Relaxed surfaces of Pr2IrAg (P21/m)

Miller indices refer to the conventional cell with roughly a = 6.1 Å, b = 4.5 Å, c = 8.0 Å, beta = 111.6°. A slab's termination, or an adsorbate's site, needn't be the most stable one. Unless it was free, the lattice is the bulk crystal's, which may come from another functional.

A (001) slab (2 Ag, 2 Ir and 4 Pr atoms), relaxed in RPBE:
8
Lattice="4.5643 0 0 0 6.1467 0 0 0 21.9073" pbc="T T F"
Pr 3.423 1.236 7.902
Ag 3.423 4.388 8.656
Ir 1.141 0.215 9.368
Pr 1.141 3.008 10.497
Pr 3.423 0.073 11.41
Ir 3.423 2.866 12.539
Ag 1.141 4.838 13.252
Pr 1.141 1.844 14.006

A (001) slab with H added as an adsorbate (4 Ag, 1 H, 4 Ir and 8 Pr atoms), relaxed in RPBE with the first 8 atoms held:
17
Lattice="4.5643 6.1467 0 -4.5643 6.1467 0 0 0 21.9073" pbc="T T F"
Pr -1.141 7.383 6.652
Pr 3.423 7.383 6.652
Ag -1.141 4.388 7.406
Ag -1.141 10.535 7.406
Ir -3.423 6.361 8.118
Ir 1.141 6.361 8.118
Pr 1.141 3.008 9.247
Pr 1.141 9.154 9.247
Pr -1.141 6.166 10.132
Pr 3.423 6.252 10.196
Ir -1.141 9.027 11.277
Ir -1.141 2.817 11.386
Ag -3.43 4.82 12.006
Ag 1.148 4.82 12.006
Pr 1.257 1.809 12.779
Pr 1.025 7.955 12.779
H -1.141 2.424 13.058

A (001) slab with H added as an adsorbate (4 Ag, 1 H, 4 Ir and 8 Pr atoms), relaxed in RPBE with the first 8 atoms held:
17
Lattice="4.5643 6.1467 0 -4.5643 6.1467 0 0 0 21.9073" pbc="T T F"
Pr -1.141 7.383 6.652
Pr 3.423 7.383 6.652
Ag -1.141 4.388 7.406
Ag -1.141 10.535 7.406
Ir -3.423 6.361 8.118
Ir 1.141 6.361 8.118
Pr 1.141 3.008 9.247
Pr 1.141 9.154 9.247
Pr -1.142 6.202 10.106
Pr 3.423 6.306 10.211
Ir -1.141 9.1 11.191
Ir -1.141 2.905 11.258
Ag -3.387 4.869 11.985
Ag 1.105 4.87 11.984
Pr -3.112 8.035 12.869
Pr 0.827 8.034 12.87
H -1.142 7.778 14.202

A (001) slab with H added as an adsorbate (4 Ag, 1 H, 4 Ir and 8 Pr atoms), relaxed in RPBE with the first 8 atoms held:
17
Lattice="4.5643 6.1467 0 -4.5643 6.1467 0 0 0 21.9073" pbc="T T F"
Pr -1.141 7.383 6.652
Pr 3.423 7.383 6.652
Ag -1.141 4.388 7.406
Ag -1.141 10.535 7.406
Ir -3.423 6.361 8.118
Ir 1.141 6.361 8.118
Pr 1.141 3.008 9.247
Pr 1.141 9.154 9.247
Pr -1.121 6.23 10.147
Pr 3.404 6.23 10.147
Ir -1.198 2.868 11.273
Ir -1.085 9.014 11.273
Ag -3.423 4.835 11.974
Ag 1.141 4.82 11.955
Pr 1.141 8.003 12.786
Pr 1.141 1.841 12.88
H 1.141 2.026 15.017
